Relaxed structures from a DFT study of interstitial H in amorphous Ga-Zn oxide (Ga:Zn = 5:1)

They can include metastable forms and reference structures, such as a clean host or a free molecule. Learned potentials proposed many of the starting structures, and made any amorphous part.

A periodic cell (Ga60HO102Zn12, charge +1), relaxed in HSE06:
175
Lattice="12.7802 0 0 0 12.7802 0 0 0 12.7802" pbc="T T T"
O 9.982 12.51 0.07
O 0.712 2.704 0.216
Ga 9.278 10.74 0.21
O 0.258 9.905 0.393
Ga 0.554 8.08 0.518
Ga 5.066 8.515 0.485
O 3.014 1.418 0.605
O 10.941 4.531 0.567
Zn 8.269 7.38 0.569
O 5.739 12.647 0.556
Ga 1.197 11.389 0.667
Ga 11.783 2.881 0.829
O 6.814 4.069 0.818
O 2.581 4.868 0.885
O 9.477 9.072 0.933
Ga 3.951 12.676 0.913
O 8.43 1.573 1.113
O 4.539 6.95 1.172
Ga 5.747 5.513 1.304
Zn 2.263 3.069 1.52
O 2.068 7.866 1.504
O 12.021 7.3 1.56
O 8.242 11.667 1.754
Ga 9.639 0.28 1.961
O 11.179 1.509 1.966
Ga 7.586 2.952 2.005
Ga 6.734 0.047 2.09
Ga 3.124 6.167 2.068
O 7.108 6.562 2.145
O 5.33 9.446 2.073
Ga 11.407 5.554 2.21
Ga 10.473 8.197 2.154
O 1.095 12.352 2.214
O 9.7 6.495 2.258
O 12.36 3.905 2.476
O 10.901 11.701 2.53
O 3.753 12.106 2.631
O 6.322 1.779 2.736
O 4.573 5.026 2.715
Ga 12.258 0.138 2.801
O 8.723 3.969 3.027
Zn 6.263 8.045 3.242
Ga 1.893 8.352 3.26
Ga 4.561 10.592 3.284
O 2.128 2.433 3.425
Ga 8.329 5.785 3.409
Zn 7.887 10.67 3.525
Zn 2.398 0.372 3.58
O 6.313 11.834 3.599
O 9.075 1.009 3.653
O 2.264 6.561 3.679
Zn 9.984 2.704 3.764
O 10.603 8.944 3.843
Ga 0.228 2.98 3.932
O 7.885 8.841 3.919
O 3.004 9.598 4.018
O 11.639 6.071 4.078
O 12.589 1.215 4.242
O 0.45 8.873 4.195
Ga 10.807 10.799 4.159
Ga 5.67 1.934 4.46
Ga 5.075 5.317 4.478
O 4.977 7.238 4.482
O 4.669 3.417 4.725
O 6.891 5.194 4.779
O 12.343 11.477 4.795
Ga 11.968 7.742 4.879
O 9.233 11.271 4.936
O 4.557 0.576 5.043
Ga 2.837 3.303 5.016
O 11.205 3.417 5.047
O 5.171 10.177 5.041
O 1.08 4.196 5.084
O 8.982 6.595 5.066
Zn 1.256 10.45 5.163
Ga 8.646 0.371 5.329
Ga 9.043 8.465 5.323
O 1.864 12.443 5.396
O 7.177 1.947 5.523
Ga 2.013 6.264 5.471
Ga 4.239 8.614 5.471
Ga 12.145 5.04 5.598
Ga 5.613 11.894 5.597
Ga 0.011 0.199 5.877
O 3.421 5.132 5.942
O 0.314 6.615 6.067
O 2.662 7.876 6.238
Ga 7.915 5.709 6.253
O 10.808 8.295 6.258
O 7.293 12.231 6.307
Ga 3.204 0.358 6.529
O 9.936 1.058 6.458
O 2.779 2.187 6.46
O 12.745 1.876 6.794
Ga 11.041 2.683 6.811
O 8.128 9.169 6.843
Ga 7.116 2.942 7.024
O 8.485 4.211 7.132
O 0.983 10.047 7.119
O 5.051 8.404 7.184
O 4.5 11.974 7.167
O 11.636 4.485 7.335
Ga 7.987 10.933 7.379
O 11.874 12.231 7.407
O 5.66 4.021 7.613
H 4.642 7.61 7.555
Ga 3.861 4.572 7.679
O 7.201 6.686 7.661
Ga 1.691 8.468 7.685
Ga 1.417 2.194 7.87
Ga 11.232 8.058 8.033
O 2.034 0.425 8.088
Ga 6.734 8.534 8.073
Ga 10.376 0.297 8.212
Ga 12.5 10.773 8.259
O 2.381 3.784 8.411
O 0.215 7.703 8.543
O 6.522 10.463 8.454
O 7.669 2.165 8.578
O 10.416 2.253 8.554
O 9.186 11.634 8.606
Ga 6.238 5.504 8.721
O 4.46 5.988 8.767
O 10.399 6.679 8.896
O 11.084 9.691 8.865
Ga 5.084 11.564 8.893
Ga 11.592 5.279 8.998
Zn 8.879 3.679 9.113
O 2.591 8.166 9.266
O 0.417 2.571 9.626
Ga 2.013 12.217 9.613
O 5.293 0.422 9.718
O 8.36 8.771 9.73
O 3.429 11.024 9.656
O 5.854 8.032 9.78
Ga 6.739 1.501 9.94
O 0.42 5.41 9.935
O 0.599 11.06 9.867
O 11.196 0.384 9.985
O 7.447 5.079 9.998
Ga 9.542 10.289 9.95
Ga 11.431 2.296 10.135
Ga 1.545 3.974 10.067
Zn 8.802 6.864 10.061
Ga 1.237 7.102 10.148
Ga 4.095 7.468 10.143
O 10.611 4.226 10.202
Zn 4.054 1.891 10.749
O 2.469 0.783 10.772
O 5.767 2.752 10.883
Ga 6.877 9.233 10.925
O 2.818 6.318 10.967
O 5.644 10.703 11.048
O 7.922 0.691 11.082
Zn 12.553 9.756 11.143
O 2.882 3.495 11.189
Ga 3.841 10.444 11.344
O 10.801 10.597 11.363
O 0.315 7.926 11.484
O 8.21 10.628 11.477
Ga 6.727 4.135 11.638
Ga 11.37 12.412 11.623
O 8.53 3.409 11.651
O 3.935 8.693 11.783
Zn 6.796 12.069 11.779
Ga 9.85 4.728 11.906
O 9.092 6.37 11.895
O 10.9 2.083 11.957
Ga 3.486 5.008 12.055
O 5.299 5.298 12.111
Ga 1.519 1.292 12.228
Ga 9.052 1.647 12.151
O 0.296 12.627 12.339
O 6.75 8.347 12.541
O 2.971 11.35 12.741

A periodic cell (Ga60HO102Zn12, charge +1), relaxed in r2SCAN:
175
Lattice="12.7802 0 0 0 12.7802 0 0 0 12.7802" pbc="T T T"
O 9.962 12.513 0.068
O 0.706 2.711 0.205
Ga 9.28 10.73 0.227
O 0.255 9.892 0.39
Ga 0.518 8.052 0.473
Ga 5.044 8.521 0.469
O 3.024 1.446 0.577
O 10.908 4.497 0.592
Zn 8.268 7.344 0.605
O 5.766 12.685 0.559
Ga 1.199 11.377 0.685
Ga 11.778 2.851 0.845
O 6.855 4.1 0.818
O 2.57 4.861 0.886
O 9.467 9.055 0.94
Ga 3.971 12.71 0.887
O 8.434 1.576 1.124
O 4.543 6.965 1.207
Ga 5.742 5.514 1.312
O 2.034 7.805 1.446
Zn 2.253 3.067 1.521
O 12.01 7.288 1.571
O 8.225 11.652 1.755
Ga 9.64 0.271 1.97
O 11.193 1.474 1.982
Ga 7.597 2.962 2.015
O 5.288 9.484 2.05
Ga 6.72 0.061 2.127
Ga 3.11 6.168 2.068
Ga 11.386 5.533 2.226
O 7.094 6.563 2.177
Ga 10.466 8.193 2.17
O 1.121 12.36 2.224
O 9.683 6.489 2.267
O 12.373 3.901 2.471
O 10.883 11.659 2.516
O 3.861 12.208 2.638
O 6.295 1.82 2.722
O 4.564 5.018 2.727
Ga 12.265 0.078 2.853
O 8.732 3.969 3.054
Zn 6.229 8.072 3.202
Ga 1.753 8.347 3.179
Ga 4.309 10.52 3.198
O 2.134 2.429 3.416
Ga 8.317 5.782 3.437
Zn 7.891 10.67 3.521
Zn 2.43 0.388 3.58
O 9.076 0.995 3.661
O 2.249 6.599 3.671
O 2.696 9.796 3.746
O 6.458 11.959 3.73
Zn 9.979 2.682 3.795
Ga 0.224 2.971 3.928
O 10.528 8.93 3.874
O 7.811 8.857 3.955
O 11.626 6.045 4.1
O 0.355 8.846 4.194
Ga 10.781 10.786 4.172
O 12.572 1.222 4.256
Ga 5.661 1.939 4.455
Ga 5.077 5.308 4.493
O 4.983 7.244 4.48
O 12.341 11.507 4.727
O 4.666 3.423 4.763
O 6.893 5.184 4.814
Ga 11.925 7.709 4.917
O 4.994 10.179 4.941
O 4.524 0.598 5.039
Ga 2.827 3.304 5.014
O 9.222 11.256 4.983
O 11.2 3.418 5.054
O 1.083 4.18 5.084
O 8.982 6.608 5.079
Zn 1.25 10.463 5.083
Ga 8.592 0.361 5.331
Ga 9.02 8.484 5.328
O 1.854 12.465 5.386
O 7.179 1.949 5.51
Ga 2.043 6.333 5.469
Ga 5.6 11.888 5.51
Ga 12.176 5.024 5.618
Ga 4.375 8.562 5.59
Ga 0.012 0.207 5.879
O 3.432 5.182 5.943
O 0.342 6.615 6.086
O 2.69 7.98 6.187
Ga 7.943 5.7 6.28
O 10.789 8.289 6.289
O 7.242 12.239 6.35
Ga 3.202 0.357 6.521
O 9.894 1.066 6.462
O 2.774 2.198 6.471
O 12.724 1.875 6.818
Ga 11.008 2.683 6.813
O 8.124 9.18 6.863
Ga 7.123 2.932 7.023
O 8.513 4.187 7.145
O 0.969 10.079 7.07
O 4.482 11.915 7.114
O 11.635 4.479 7.347
O 5.131 8.384 7.272
Ga 7.97 10.948 7.396
O 11.84 12.215 7.37
O 5.666 4.019 7.615
Ga 3.861 4.574 7.673
O 7.253 6.67 7.712
H 4.728 7.58 7.651
Ga 1.704 8.523 7.669
Ga 1.412 2.2 7.874
O 2.036 0.42 8.084
Ga 11.225 8.06 8.059
Ga 10.36 0.296 8.207
Ga 6.836 8.521 8.177
Ga 12.49 10.775 8.24
O 2.367 3.811 8.403
O 0.226 7.745 8.53
O 6.535 10.462 8.524
O 7.664 2.145 8.58
O 10.405 2.25 8.571
O 9.172 11.643 8.625
Ga 6.244 5.489 8.738
O 4.469 6.001 8.759
Ga 5.074 11.563 8.84
O 10.396 6.679 8.927
O 11.075 9.699 8.883
Ga 11.578 5.268 9.011
Zn 8.877 3.643 9.148
O 2.61 8.162 9.238
O 0.43 2.564 9.639
O 3.446 11.005 9.65
Ga 2.022 12.202 9.604
O 5.276 0.403 9.704
O 8.345 8.744 9.717
O 5.866 8.006 9.839
O 0.612 11.037 9.844
Ga 6.731 1.473 9.941
O 0.411 5.419 9.931
O 11.226 0.361 9.97
O 7.447 5.061 10.021
Ga 9.538 10.296 9.961
Ga 11.441 2.28 10.14
Ga 1.545 3.989 10.069
Zn 8.788 6.831 10.076
Ga 1.232 7.112 10.115
O 10.616 4.212 10.223
Ga 4.094 7.461 10.162
O 2.48 0.757 10.776
Zn 4.051 1.874 10.767
O 5.762 2.728 10.899
O 2.8 6.303 10.955
Ga 6.879 9.219 10.976
O 7.927 0.658 11.071
Zn 12.551 9.769 11.127
O 2.881 3.479 11.184
O 5.645 10.67 11.169
O 0.275 7.925 11.442
Ga 3.834 10.441 11.354
O 10.803 10.597 11.382
O 8.219 10.599 11.477
O 8.529 3.372 11.629
Ga 6.724 4.121 11.649
Ga 11.369 12.422 11.633
O 3.888 8.674 11.782
Zn 6.806 12.058 11.802
Ga 9.836 4.706 11.92
O 9.081 6.355 11.914
O 10.911 2.044 11.962
Ga 3.474 4.996 12.056
O 5.287 5.295 12.119
Ga 1.51 1.293 12.216
Ga 9.051 1.613 12.155
O 0.303 12.612 12.34
O 6.751 8.316 12.584
O 2.983 11.343 12.772

A periodic cell (Ga60HO102Zn12, charge +1), relaxed in HSE06:
175
Lattice="12.7802 0 0 0 12.7802 0 0 0 12.7802" pbc="T T T"
O 9.965 12.503 0.071
O 0.704 2.703 0.19
Ga 9.283 10.735 0.237
O 0.273 9.879 0.375
Ga 0.502 8.039 0.467
Ga 5.046 8.518 0.472
O 3.015 1.43 0.579
O 10.91 4.496 0.586
Zn 8.271 7.357 0.592
O 5.763 12.682 0.58
Ga 1.204 11.365 0.672
Ga 11.78 2.853 0.837
O 6.834 4.096 0.819
O 2.584 4.855 0.881
Ga 3.969 12.705 0.898
O 9.47 9.065 0.956
O 8.473 1.606 1.128
O 4.528 6.961 1.183
Ga 5.735 5.519 1.309
O 2.005 7.781 1.45
Zn 2.246 3.061 1.508
O 11.993 7.282 1.565
O 8.23 11.678 1.764
O 11.234 1.433 1.918
Ga 9.651 0.293 1.973
Ga 7.586 2.961 2.002
Ga 6.708 0.044 2.149
Ga 3.105 6.168 2.059
O 5.267 9.472 2.057
Ga 11.378 5.527 2.227
O 7.087 6.573 2.168
Ga 10.459 8.184 2.18
O 1.116 12.331 2.215
O 9.679 6.483 2.279
O 12.353 3.89 2.469
O 10.882 11.666 2.531
O 3.854 12.196 2.642
O 6.317 1.804 2.738
O 4.564 5.041 2.726
Ga 12.267 0.086 2.813
O 8.68 3.983 3.068
Zn 6.226 8.077 3.211
Ga 1.748 8.337 3.176
Ga 4.296 10.511 3.207
O 2.116 2.416 3.403
Ga 8.295 5.8 3.438
Zn 7.909 10.672 3.524
Zn 2.411 0.375 3.571
O 9.089 1.003 3.676
O 2.263 6.6 3.671
O 2.676 9.794 3.728
O 6.44 11.923 3.728
Zn 9.856 2.734 3.918
Ga 0.198 2.948 3.917
O 10.527 8.929 3.876
O 7.809 8.861 3.969
O 11.617 6.027 4.107
O 12.565 1.197 4.241
O 0.351 8.815 4.196
Ga 10.798 10.78 4.17
Ga 5.665 1.95 4.465
Ga 5.06 5.313 4.492
O 4.978 7.25 4.491
O 4.644 3.425 4.732
O 6.87 5.205 4.824
O 12.345 11.477 4.759
Ga 11.922 7.688 4.92
O 4.542 0.601 5.044
Ga 2.811 3.287 4.995
O 4.961 10.183 4.954
O 9.239 11.255 4.974
O 11.194 3.404 5.071
O 1.07 4.148 5.066
O 8.958 6.611 5.08
Zn 1.247 10.444 5.083
Ga 8.62 0.335 5.337
Ga 9.018 8.482 5.333
O 1.858 12.463 5.385
O 7.175 1.961 5.523
Ga 2.057 6.351 5.467
Ga 5.602 11.886 5.508
Ga 12.193 5.007 5.616
Ga 4.384 8.559 5.608
Ga 0.017 0.193 5.867
O 3.426 5.181 5.937
O 0.354 6.595 6.073
O 2.697 7.984 6.199
Ga 7.923 5.71 6.283
O 10.788 8.265 6.288
O 7.256 12.225 6.335
Ga 3.208 0.357 6.51
O 9.899 1.059 6.473
O 2.78 2.194 6.457
O 12.742 1.861 6.804
Ga 11.04 2.671 6.829
O 8.128 9.186 6.87
Ga 7.117 2.939 7.034
O 8.493 4.202 7.145
O 0.973 10.072 7.077
O 4.493 11.929 7.113
O 11.65 4.473 7.348
O 5.14 8.374 7.281
Ga 7.967 10.949 7.407
O 11.854 12.221 7.38
O 5.659 4.028 7.618
Ga 3.861 4.587 7.667
O 7.253 6.678 7.721
H 4.744 7.573 7.665
Ga 1.709 8.525 7.677
Ga 1.426 2.194 7.86
O 2.058 0.426 8.084
Ga 11.238 8.057 8.056
Ga 10.371 0.289 8.21
Ga 6.84 8.528 8.184
Ga 12.497 10.776 8.239
O 2.382 3.798 8.396
O 0.236 7.731 8.521
O 6.53 10.47 8.521
O 7.656 2.164 8.593
O 10.412 2.243 8.568
O 9.181 11.636 8.626
Ga 6.24 5.495 8.738
O 4.47 6.016 8.746
Ga 5.077 11.582 8.836
O 10.414 6.679 8.926
O 11.084 9.696 8.873
Ga 11.588 5.265 9.009
Zn 8.876 3.657 9.14
O 2.606 8.171 9.245
O 0.425 2.57 9.615
Ga 2.028 12.209 9.601
O 5.282 0.419 9.693
O 8.345 8.757 9.724
O 3.459 11.025 9.658
O 5.866 8.02 9.843
O 0.626 11.038 9.834
O 0.424 5.415 9.921
O 11.226 0.361 9.974
Ga 6.732 1.484 9.952
O 7.435 5.067 10.023
Ga 9.546 10.296 9.963
Ga 11.444 2.276 10.133
Ga 1.546 3.978 10.052
Zn 8.803 6.841 10.073
Ga 1.238 7.108 10.116
O 10.614 4.216 10.214
Ga 4.095 7.48 10.161
O 2.467 0.768 10.771
Zn 4.043 1.889 10.753
O 5.763 2.73 10.908
O 2.813 6.321 10.955
Ga 6.879 9.234 10.979
O 7.922 0.676 11.088
Zn 12.56 9.768 11.122
O 2.884 3.499 11.169
O 5.658 10.687 11.17
O 0.273 7.915 11.438
Ga 3.852 10.457 11.355
O 10.81 10.598 11.37
O 8.229 10.601 11.489
O 8.525 3.392 11.638
Ga 6.718 4.126 11.648
Ga 11.363 12.421 11.635
O 3.907 8.695 11.78
Zn 6.819 12.064 11.825
O 10.904 2.053 11.944
Ga 9.842 4.711 11.914
O 9.093 6.36 11.909
Ga 3.475 5.007 12.049
O 5.286 5.292 12.122
Ga 1.507 1.277 12.223
Ga 9.053 1.637 12.155
O 0.303 12.601 12.335
O 6.75 8.332 12.582
O 2.988 11.35 12.766

A periodic cell (Ga60HO102Zn12, charge +1), relaxed in r2SCAN:
175
Lattice="12.7802 0 0 0 12.7802 0 0 0 12.7802" pbc="T T T"
O 2.921 11.397 0.042
H 2.914 8.446 0.053
O 9.983 12.492 0.104
Ga 9.238 10.736 0.203
O 0.71 2.681 0.292
O 3.116 1.529 0.449
O 0.209 9.968 0.361
Ga 0.434 8.12 0.452
Ga 5.216 8.637 0.494
O 5.734 12.696 0.531
O 10.907 4.498 0.593
Zn 8.331 7.243 0.645
Ga 1.131 11.479 0.664
O 6.89 4.104 0.836
Ga 11.774 2.855 0.866
O 2.584 4.896 0.893
O 9.454 9.063 0.925
Ga 3.94 12.751 0.898
O 8.466 1.575 1.139
O 4.615 7.058 1.24
Ga 5.758 5.534 1.298
O 2.024 7.888 1.339
Zn 2.281 3.078 1.497
O 11.987 7.314 1.551
O 8.21 11.639 1.77
Ga 9.627 0.254 1.987
Ga 7.617 2.943 2.026
Ga 3.18 6.195 2.033
Ga 6.681 0.001 2.103
O 11.16 1.527 2.059
O 5.4 9.521 2.121
Ga 11.393 5.551 2.217
O 7.116 6.533 2.22
Ga 10.449 8.222 2.167
O 1.094 12.458 2.203
O 9.693 6.497 2.282
O 12.381 3.94 2.475
O 10.896 11.68 2.532
O 6.334 1.762 2.725
O 4.592 5.046 2.727
O 3.871 12.289 2.652
Ga 12.256 0.111 2.916
O 8.776 3.94 3.053
Ga 1.829 8.437 3.11
Zn 6.243 8.043 3.241
Ga 4.415 10.604 3.244
O 2.145 2.459 3.418
Ga 8.333 5.737 3.457
Zn 7.888 10.652 3.535
Zn 2.406 0.396 3.584
O 2.279 6.672 3.575
O 2.698 9.943 3.608
O 9.084 0.967 3.677
Zn 10.07 2.636 3.71
O 6.334 11.83 3.681
Ga 0.24 3.025 3.935
O 10.564 8.949 3.861
O 7.843 8.838 3.978
O 11.668 6.096 4.102
O 0.4 8.882 4.123
Ga 10.803 10.803 4.179
O 12.628 1.267 4.295
Ga 5.699 1.891 4.45
Ga 5.122 5.28 4.496
O 5.073 7.215 4.577
O 4.711 3.377 4.701
O 12.364 11.562 4.712
O 6.933 5.101 4.818
Ga 11.963 7.776 4.879
Ga 2.872 3.302 4.986
O 11.244 3.424 5.021
O 4.923 10.16 5.041
Zn 1.289 10.5 5.026
O 9.234 11.243 4.985
O 4.558 0.578 5.088
O 1.116 4.274 5.063
O 8.997 6.568 5.1
Ga 8.628 0.344 5.349
Ga 2.073 6.271 5.348
Ga 9.037 8.451 5.337
O 1.889 12.518 5.425
O 7.215 1.874 5.51
Ga 12.176 5.077 5.609
Ga 5.591 11.846 5.562
Ga 4.444 8.49 5.734
Ga 0.054 0.243 5.915
O 3.471 5.125 5.863
O 0.414 6.697 6.082
O 2.699 7.921 6.089
Ga 7.961 5.639 6.289
O 10.79 8.303 6.259
O 7.254 12.18 6.339
O 9.937 1.056 6.463
O 2.879 2.307 6.548
Ga 3.238 0.436 6.551
Ga 11.04 2.691 6.787
O 0.004 1.916 6.868
O 8.139 9.154 6.886
Ga 7.146 2.829 7.032
O 0.879 9.969 6.954
O 8.486 4.127 7.189
O 4.52 12.006 7.206
O 11.574 4.514 7.284
Ga 1.46 8.297 7.434
O 5.069 8.451 7.435
Ga 7.978 10.926 7.43
O 11.89 12.224 7.383
O 5.652 3.851 7.589
Ga 3.83 4.355 7.57
O 7.193 6.599 7.683
Ga 1.411 2.219 8.023
O 2.082 0.443 8.114
Ga 11.084 8.069 8.063
Ga 10.398 0.3 8.217
Ga 6.854 8.476 8.156
Ga 12.499 10.718 8.184
O 2.299 3.848 8.433
O 0.068 7.747 8.541
O 7.658 2.036 8.601
O 10.457 2.257 8.553
O 6.592 10.436 8.63
O 9.178 11.662 8.625
Ga 6.23 5.339 8.676
O 4.445 5.784 8.681
O 10.221 6.649 8.822
Ga 4.262 7.619 8.921
O 11.025 9.724 8.852
Ga 5.101 11.491 8.854
Ga 11.435 5.275 8.951
O 2.497 8.005 9.013
Zn 8.855 3.555 9.181
Ga 2.082 12.152 9.598
O 8.362 8.694 9.73
O 3.51 10.901 9.727
O 0.501 2.575 9.82
O 0.211 5.43 9.846
O 5.859 7.989 9.802
O 0.655 11.002 9.769
O 11.225 0.384 9.976
Ga 6.774 1.38 10.007
O 7.392 5.003 10.022
Ga 9.508 10.302 9.963
O 5.524 0.036 10.057
Ga 1.59 4.205 10.133
Zn 8.705 6.754 10.081
Ga 1.161 7.06 10.063
Ga 11.47 2.303 10.153
O 10.548 4.185 10.198
O 2.585 0.662 10.787
O 2.443 5.887 10.804
O 5.78 2.645 10.918
Ga 6.91 9.099 10.991
O 7.984 0.589 11.126
Zn 12.542 9.813 11.08
Zn 4.077 1.865 11.162
O 2.809 3.363 11.278
O 0.34 8 11.409
O 10.779 10.615 11.357
Ga 3.753 10.415 11.481
O 8.161 10.576 11.453
O 8.51 3.336 11.625
Ga 11.359 12.44 11.634
Ga 6.703 4.079 11.671
O 5.561 10.298 11.703
Zn 6.658 11.988 11.707
Ga 9.83 4.657 11.917
O 9.097 6.308 11.903
Ga 1.508 1.435 12.045
O 10.917 2.054 11.983
Ga 3.437 4.97 12.022
Ga 9.064 1.593 12.175
O 5.239 5.204 12.176
O 3.608 8.699 12.169
O 0.311 12.69 12.258
O 6.82 8.113 12.552

A periodic cell (Ga60HO102Zn12, charge +1), relaxed in HSE06:
175
Lattice="12.7802 0 0 0 12.7802 0 0 0 12.7802" pbc="T T T"
O 2.914 11.413 0.027
H 2.92 8.47 0.081
O 9.985 12.479 0.108
Ga 9.228 10.739 0.213
O 0.703 2.66 0.291
Ga 0.432 8.101 0.446
O 0.224 9.947 0.353
O 3.108 1.514 0.46
Ga 5.217 8.617 0.517
O 5.729 12.685 0.547
O 10.912 4.498 0.577
Zn 8.334 7.252 0.633
Ga 1.13 11.457 0.665
O 6.857 4.084 0.839
Ga 11.768 2.853 0.857
O 2.586 4.904 0.897
O 9.462 9.071 0.931
Ga 3.939 12.742 0.907
O 8.477 1.582 1.139
O 4.604 7.04 1.234
Ga 5.747 5.523 1.304
O 2.012 7.879 1.349
Zn 2.274 3.083 1.488
O 11.977 7.307 1.541
O 8.206 11.648 1.777
Ga 9.62 0.256 1.988
O 11.158 1.521 2.045
Ga 7.602 2.933 2.021
Ga 3.173 6.194 2.046
O 5.383 9.498 2.139
Ga 6.669 12.766 2.118
Ga 11.384 5.547 2.203
O 7.107 6.527 2.215
Ga 10.447 8.215 2.169
O 1.08 12.436 2.198
O 9.682 6.496 2.267
O 12.361 3.927 2.467
O 10.89 11.686 2.54
O 6.339 1.745 2.74
O 4.584 5.052 2.734
O 3.854 12.267 2.652
Ga 12.247 0.114 2.895
O 8.752 3.94 3.045
Ga 1.823 8.432 3.115
Zn 6.25 8.033 3.263
Ga 4.412 10.594 3.258
O 2.139 2.45 3.405
Ga 8.325 5.735 3.446
Zn 2.391 0.389 3.576
O 2.297 6.683 3.598
O 2.696 9.929 3.618
Zn 7.89 10.656 3.551
O 9.078 0.969 3.678
Zn 10.051 2.644 3.704
O 6.309 11.802 3.677
Ga 0.235 3.006 3.916
O 10.566 8.947 3.856
O 7.845 8.84 3.992
O 11.64 6.076 4.08
O 0.399 8.859 4.136
Ga 10.807 10.796 4.176
O 12.626 1.25 4.28
Ga 5.687 1.897 4.458
Ga 5.108 5.279 4.499
O 5.066 7.212 4.595
O 4.689 3.38 4.697
O 12.36 11.547 4.724
O 6.917 5.109 4.814
Ga 11.964 7.742 4.876
Ga 2.85 3.294 4.983
O 11.24 3.401 5.014
O 1.107 4.24 5.042
Zn 1.281 10.494 5.024
O 9.242 11.251 4.975
O 4.56 0.574 5.089
O 8.979 6.564 5.09
O 4.907 10.159 5.058
Ga 8.632 0.343 5.348
Ga 9.042 8.442 5.341
Ga 2.063 6.29 5.372
O 1.885 12.516 5.42
O 7.195 1.87 5.524
Ga 12.171 5.048 5.582
Ga 5.586 11.846 5.567
Ga 4.446 8.487 5.746
Ga 0.056 0.236 5.903
O 3.45 5.128 5.87
O 0.382 6.644 6.046
O 2.697 7.923 6.135
O 10.796 8.284 6.25
Ga 7.944 5.642 6.278
O 7.26 12.164 6.32
Ga 3.231 0.431 6.545
O 9.926 1.056 6.469
O 2.858 2.289 6.529
Ga 11.049 2.675 6.784
O 0.005 1.903 6.855
O 8.146 9.157 6.886
Ga 7.136 2.833 7.036
O 0.927 10.029 6.986
O 8.46 4.138 7.188
O 4.524 12.018 7.209
O 11.557 4.499 7.265
O 5.077 8.445 7.442
Ga 7.98 10.927 7.428
O 11.888 12.234 7.381
Ga 1.552 8.403 7.511
O 5.649 3.867 7.585
Ga 3.838 4.384 7.572
O 7.201 6.605 7.681
Ga 1.414 2.218 8.005
Ga 11.144 8.068 8.044
O 2.087 0.447 8.115
Ga 10.397 0.3 8.216
Ga 6.864 8.482 8.153
Ga 12.505 10.747 8.195
O 2.335 3.826 8.436
O 10.454 2.248 8.549
O 0.136 7.766 8.513
O 7.641 2.052 8.607
O 6.59 10.441 8.612
O 9.192 11.648 8.617
Ga 6.247 5.342 8.673
O 4.464 5.798 8.684
O 10.28 6.664 8.826
O 11.054 9.717 8.839
Ga 11.448 5.252 8.933
Ga 4.294 7.623 8.94
Ga 5.105 11.501 8.854
O 2.546 8.056 9.079
Zn 8.851 3.562 9.169
Ga 2.087 12.166 9.6
O 8.377 8.712 9.736
O 3.515 10.926 9.737
O 0.483 2.605 9.766
O 0.23 5.433 9.808
O 5.889 8 9.803
O 0.665 11.013 9.775
O 5.534 0.044 10.046
O 11.227 0.384 9.976
Ga 6.769 1.392 10.014
O 7.392 4.997 10.023
Ga 9.524 10.297 9.956
Ga 11.473 2.297 10.142
Ga 1.595 4.199 10.116
Zn 8.756 6.781 10.074
Ga 1.171 7.059 10.061
O 10.546 4.186 10.187
O 2.56 0.687 10.785
O 2.443 5.888 10.792
O 5.773 2.648 10.924
Ga 6.918 9.116 10.996
O 7.98 0.61 11.133
Zn 12.55 9.808 11.079
Zn 4.051 1.898 11.153
O 2.8 3.387 11.288
O 10.789 10.616 11.339
O 0.337 7.986 11.405
Ga 3.766 10.427 11.484
O 8.17 10.583 11.458
O 8.506 3.354 11.643
Ga 11.349 12.435 11.632
Ga 6.694 4.082 11.669
O 5.569 10.317 11.671
Zn 6.66 12.002 11.706
Ga 9.834 4.663 11.905
O 9.108 6.314 11.893
O 10.91 2.057 11.97
Ga 3.43 4.987 12.023
Ga 1.507 1.385 12.095
Ga 9.06 1.613 12.177
O 5.233 5.205 12.179
O 3.618 8.731 12.212
O 0.299 12.67 12.271
O 6.818 8.137 12.558
